Relaxed point defects in LaY7O12 (C2/c)

Each is one defect in a periodic cell, named by the atoms that it adds and removes. Nearby atoms may have rearranged, and its site needn't be the most stable one. Unless it was free, the lattice is the bulk crystal's, which may come from another functional.

One interstitial H atom (HLa4O48Y28, atomic moments summing to 0.5 μB), loosely relaxed in r2SCAN:
81
Lattice="-7.5341 0 7.593 0 -10.7055 0 7.5503 0 7.597" pbc="T T T"
O 0.267 -9.065 1.748
Y 1.66 -2.696 1.696
Y -1.883 -8.287 1.899
Y -1.894 -3.021 1.914
O 0.091 -4.332 2.023
O -0.304 -1.426 1.978
Y 2.211 -8.099 2.263
O -1.985 -6.704 3.487
Y 0.253 -10.683 3.605
O 2.093 -1.515 3.574
O 1.701 -6.493 3.728
Y -3.758 -5.318 3.797
O -1.662 -9.532 3.884
Y -0.242 -5.367 3.998
O -2.042 -3.82 4.017
O 2.014 -9.342 4.147
Y -2.123 -8.014 5.479
O -0.075 -1.03 5.516
O 3.988 -6.895 5.612
O -3.555 -1.541 5.598
O 0.329 -3.924 5.657
O 3.47 -3.928 5.731
Y -5.636 -2.39 5.683
Y 1.9 -2.309 5.693
O -4.041 -9.275 5.793
Y 1.894 -7.736 5.75
O -0.211 -6.899 5.794
O -3.744 -6.403 5.85
Y -1.636 -2.642 5.895
O 3.883 -1.032 5.852
O 1.778 -9.338 7.288
O -5.727 -4.037 7.264
O -1.697 -9.193 7.352
Y 4.017 -5.374 7.398
O 5.843 -3.806 7.363
Y -3.508 -0.033 7.391
O 5.456 -9.552 7.49
O -2.092 -4.21 7.466
La 0.034 -5.359 7.602
Y 0.003 -0.004 7.574
La 7.516 -0.043 7.614
O 2.106 -6.506 7.727
O -5.441 -1.173 7.718
Y 3.528 -10.673 7.798
O -6.043 -7.097 7.826
Y -3.953 -5.299 7.773
O 1.713 -1.519 7.801
O 5.8 -6.694 7.906
O -1.766 -1.385 7.891
H -6.756 -7.752 8.017
O 3.712 -4.306 9.339
O -3.822 -9.706 9.37
Y 1.635 -8.114 9.361
O -3.502 -6.784 9.398
O 0.231 -3.789 9.386
O 4.092 -1.407 9.447
O 3.617 -9.118 9.52
Y -1.868 -8.41 9.471
O -0.331 -6.782 9.538
Y -1.85 -2.931 9.498
O 0.009 -9.715 9.579
O -3.95 -3.792 9.575
Y 2.145 -2.68 9.701
O 2.099 -6.738 11.082
O -1.936 -1.35 11.071
Y 0.279 -5.306 11.167
O 1.675 -1.207 11.279
La 3.671 -10.614 11.386
La -3.736 -5.341 11.394
Y -3.708 -0.02 11.41
O -1.656 -4.188 11.497
Y -0.142 -10.638 11.611
O -2.04 -9.162 11.617
O 2.014 -3.964 11.714
Y 1.892 -7.771 13.045
Y -2.096 -2.636 13.05
O -0.059 -6.381 13.102
O 0.271 -9.271 13.392
O -0.185 -1.553 13.384
Y -1.634 -8.012 13.517
Y -0.036 -5.265 15.12

One interstitial H atom (HLa8O96Y56, charge +1), relaxed in r2SCAN:
161
Lattice="-15.0844 0 -0.004 -7.5341 10.7055 7.593 7.5341 10.7055 -7.593" pbc="T T T"
Y 3.497 10.733 -7.395
O -7.285 12.362 -5.862
O -3.835 11.705 -5.82
O -7.872 9.301 -5.653
O 4.082 9.285 -5.743
Y -1.877 13.003 -5.701
Y 5.637 13.116 -5.702
O 3.549 12.268 -5.606
Y 2.122 8.023 -5.482
O 0.077 11.737 -5.543
Y -5.33 13.307 -5.323
O -1.988 9.329 -4.114
O -9.545 14.692 -4.128
O -5.479 9.194 -4.021
Y -7.287 10.72 -4.004
O 2.058 14.546 -4.023
O 1.679 9.564 -3.903
O -5.852 14.918 -3.876
Y 3.764 5.367 -3.799
La -11.308 10.706 -3.808
Y -3.751 10.678 -3.779
O -1.682 6.492 -3.69
O -9.201 11.861 -3.726
Y -7.81 5.335 -3.591
O -9.62 6.869 -3.57
Y -0.252 10.686 -3.588
O -2.069 12.225 -3.571
Y -7.804 16.036 -3.604
O 1.984 6.726 -3.481
O -5.543 12.068 -3.454
O -0.075 4.327 -2.064
Y -2.135 8.047 -2.134
O -7.633 9.687 -2.07
Y -9.67 13.396 -2.129
Y 1.88 3.018 -2.019
O -3.565 3.801 -1.99
O -11.096 9.15 -2
O -3.549 14.509 -1.993
O -0.089 15.032 -2.049
O -7.227 17.483 -1.951
Y -5.666 2.957 -1.904
O -7.23 6.786 -1.94
O -4.097 6.778 -1.859
Y 1.891 8.312 -1.908
Y -5.659 8.402 -1.898
O -11.627 12.129 -1.873
O 0.319 12.128 -1.933
Y -5.656 13.683 -1.869
Y -13.199 13.755 -1.902
O -4.087 17.485 -1.865
O -7.77 3.804 -1.801
O -0.212 9.134 -1.806
O -7.762 14.507 -1.813
O -11.225 15.029 -1.752
Y -1.658 2.692 -1.691
O -11.303 4.31 -1.719
Y -9.181 8.055 -1.692
O -3.682 9.67 -1.744
Y -1.641 13.395 -1.673
Y -9.186 18.75 -1.683
O -5.774 1.376 -0.322
O -13.288 6.668 -0.335
O -5.763 12.078 -0.323
O -13.308 17.438 -0.322
O -9.257 1.513 -0.227
Y -3.535 5.334 -0.208
O -1.729 6.892 -0.231
Y -11.056 10.685 -0.213
O -9.249 12.218 -0.236
Y -3.507 16.043 -0.2
O -1.707 17.583 -0.221
O -2.098 1.157 -0.112
Y -0.075 5.453 -0.06
O -9.643 6.498 -0.12
O -2.095 11.848 -0.105
O -9.64 17.206 -0.115
La -7.524 5.361 -0.003
Y -7.543 10.708 -0.008
La -0.001 10.699 0.001
Y -15.083 16.063 -0.003
La -7.548 16.064 -0.009
La -0.018 21.394 -0.007
O -5.449 4.209 0.11
O -12.986 9.534 0.104
O -5.444 14.918 0.104
O -12.999 20.278 0.107
Y -11.505 5.425 0.203
O -5.841 9.191 0.22
Y -4.027 10.725 0.205
O -13.38 14.547 0.22
Y -11.572 16.079 0.199
O -5.838 19.899 0.221
O -13.597 3.631 0.254
O -1.758 4.001 0.305
O -9.315 9.331 0.309
O -1.775 14.689 0.329
O -9.326 20.041 0.317
H -14.32 2.991 0.472
Y -5.898 2.664 1.678
O -3.86 6.382 1.744
Y -13.438 8.015 1.685
O -11.404 11.731 1.737
Y -5.902 13.36 1.657
Y -13.44 18.725 1.675
O -11.044 3.917 1.809
O -7.325 6.912 1.804
O -14.87 12.257 1.802
O -3.855 17.09 1.752
O -7.327 17.62 1.798
O -7.87 3.932 1.933
Y -16.978 7.666 1.908
Y -9.411 7.763 1.904
O -15.397 9.274 1.939
O -3.454 9.277 1.854
Y -9.431 13.013 1.887
Y -16.972 13.1 1.9
O -10.999 14.634 1.858
O -7.859 14.633 1.926
Y -1.886 18.368 1.901
Y -9.429 18.452 1.889
O -15.001 6.371 2.019
O -11.512 6.913 1.984
O -7.458 11.731 2.04
O -3.989 12.256 1.993
O -11.531 17.62 1.986
Y -5.415 8.02 2.117
Y -12.959 13.369 2.112
O -15 17.097 2.051
O -9.532 9.339 3.473
O -5.469 14.545 3.534
O -17.091 14.688 3.492
Y -7.278 5.374 3.594
O -13.012 9.186 3.564
Y -14.822 10.728 3.592
Y -7.288 16.09 3.568
O -5.861 9.568 3.684
O -13.417 14.913 3.684
La -11.298 5.366 3.805
Y -3.772 5.356 3.797
La -18.834 10.691 3.788
Y -11.312 10.71 3.793
La -11.321 16.061 3.79
O -9.211 6.504 3.906
O -16.75 11.858 3.913
O -17.143 6.87 4.015
Y -7.797 10.685 3.99
O -9.605 12.225 4.013
O -5.545 6.73 4.116
O -13.087 12.078 4.114
Y -9.665 8.049 5.478
O -15.165 9.679 5.541
Y -17.214 13.396 5.479
O -18.634 9.149 5.606
Y -5.651 8.316 5.692
Y -13.196 8.404 5.69
O -19.175 12.129 5.71
O -7.225 12.136 5.652
O -7.754 9.158 5.783
O -11.22 9.682 5.844
Y -18.596 10.685 7.382
Y -15.079 10.703 7.588

One interstitial H atom (HLa8O96Y56, charge -1), relaxed in r2SCAN:
161
Lattice="-15.0844 0 -0.004 -7.5341 10.7055 7.593 7.5341 10.7055 -7.593" pbc="T T T"
Y 3.5 10.727 -7.397
O -3.866 11.731 -5.852
O 4.082 9.264 -5.771
O -7.321 12.264 -5.806
O -7.87 9.283 -5.659
Y -1.89 13.007 -5.696
Y 5.655 13.099 -5.703
O 0.079 11.735 -5.553
O 3.557 12.257 -5.619
Y 2.119 8.012 -5.482
Y -5.416 13.37 -5.481
O -2.006 9.329 -4.12
O -9.537 14.69 -4.131
O -5.482 9.19 -4.023
Y -7.278 10.727 -4.012
O 2.063 14.526 -3.997
O 1.676 9.557 -3.921
O -5.869 14.92 -3.919
Y -11.317 5.356 -3.796
La -11.278 10.678 -3.824
Y -3.776 10.704 -3.8
Y 3.755 16.039 -3.783
O -1.681 6.492 -3.689
O -9.187 11.854 -3.726
Y -7.794 5.326 -3.6
O -9.621 6.876 -3.569
Y -0.26 10.678 -3.602
O -2.092 12.223 -3.584
Y -7.806 16.044 -3.598
O 1.987 6.721 -3.479
O -5.549 12.083 -3.481
O -0.087 4.325 -2.052
Y -2.125 8.047 -2.118
O -7.638 9.684 -2.056
Y -9.659 13.393 -2.149
O -3.557 3.794 -1.996
O -11.113 9.163 -1.992
O -11.543 12.144 -2.024
O 0.275 12.14 -2.01
O -3.561 14.504 -1.993
O -0.083 15.02 -2.03
Y -5.662 2.955 -1.929
Y -13.201 3.051 -1.901
O -7.233 6.779 -1.937
O -4.094 6.776 -1.869
Y 1.879 8.309 -1.896
Y -5.664 8.4 -1.897
Y -5.657 13.669 -1.903
O -7.23 17.484 -1.938
O -4.095 17.479 -1.868
O -7.761 3.797 -1.812
O -0.212 9.165 -1.804
Y -13.181 13.677 -1.784
O -7.746 14.513 -1.82
Y -1.641 2.691 -1.676
O -11.23 4.326 -1.747
Y -9.207 8.062 -1.665
O -3.691 9.677 -1.75
Y -1.648 13.392 -1.687
O -11.218 15.024 -1.729
Y -9.187 18.749 -1.68
O -5.769 1.374 -0.333
O -13.312 6.703 -0.333
O -5.77 12.079 -0.328
O -13.316 17.471 -0.323
O -9.251 1.518 -0.228
Y -3.52 5.334 -0.211
O -1.709 6.866 -0.227
Y -11.16 10.785 -0.22
O -9.26 12.248 -0.232
Y -3.517 16.039 -0.208
O -1.722 17.587 -0.224
O -2.096 1.144 -0.115
O -9.643 6.5 -0.11
O -2.083 11.854 -0.11
O -9.634 17.215 -0.109
Y -7.542 0.005 -0.005
La -7.543 5.352 0.001
Y -0.003 5.352 -0.001
Y -7.572 10.709 -0.005
La -14.973 10.788 -0.004
H -13.03 12.167 0.005
La -7.556 16.048 -0.003
Y -0.007 16.081 -0.006
O -5.449 4.207 0.109
O -12.974 9.482 0.109
O -5.45 14.915 0.107
O -12.987 20.282 0.109
O -13.381 3.835 0.223
Y -11.575 5.374 0.203
O -5.847 9.192 0.224
Y -4.022 10.729 0.201
Y -11.582 16.096 0.202
O -5.847 19.897 0.223
O -1.781 3.982 0.315
O -9.35 9.355 0.32
O -13.388 14.682 0.261
O -1.785 14.695 0.322
O -9.321 20.043 0.324
Y -5.891 2.665 1.694
O -3.859 6.375 1.749
Y -13.444 8.01 1.682
Y -5.9 13.365 1.673
O -3.859 17.077 1.748
Y -13.442 18.728 1.673
O -7.327 6.905 1.807
O -11.289 11.696 1.824
O -10.982 14.62 1.833
O -7.326 17.61 1.801
O -10.992 3.924 1.851
O -7.857 3.922 1.943
Y -1.881 7.665 1.895
Y -9.43 7.759 1.889
O -15.391 9.287 1.931
O -3.458 9.278 1.858
O -14.923 12.279 1.873
Y -9.417 13 1.909
Y -1.896 13.104 1.9
O -7.847 14.634 1.94
Y -9.429 18.449 1.9
Y -1.886 18.359 1.898
O -15.004 6.376 2.042
O -11.526 6.901 1.991
O -7.451 11.729 2.049
O -3.995 12.255 1.989
Y -12.938 13.299 1.998
O -11.531 17.618 1.99
Y -5.415 8.01 2.115
O -15.002 17.104 2.051
O -9.521 9.324 3.489
O -17.078 14.69 3.479
Y -7.267 5.348 3.612
O -13.013 9.183 3.578
Y -14.831 10.728 3.592
O -5.468 14.538 3.571
Y -7.279 16.078 3.589
O -5.865 9.558 3.684
O -13.406 14.899 3.658
La -11.3 5.351 3.792
Y -11.299 10.703 3.815
La -3.773 10.706 3.795
La -11.324 16.036 3.777
O -9.207 6.486 3.911
O -16.777 11.841 3.927
O -17.149 6.87 4.02
Y -7.795 10.685 4.006
O -9.58 12.216 4.049
O -5.542 6.724 4.123
O -13.081 12.064 4.103
Y -9.665 8.038 5.473
O -15.17 9.675 5.544
Y -17.209 13.396 5.473
O -18.632 9.154 5.601
Y -5.65 8.321 5.693
Y -13.195 8.399 5.694
O -19.171 12.134 5.734
O -7.207 12.13 5.662
O -7.751 9.149 5.788
O -11.217 9.663 5.859
Y -18.588 10.688 7.384
La -7.538 10.703 7.591
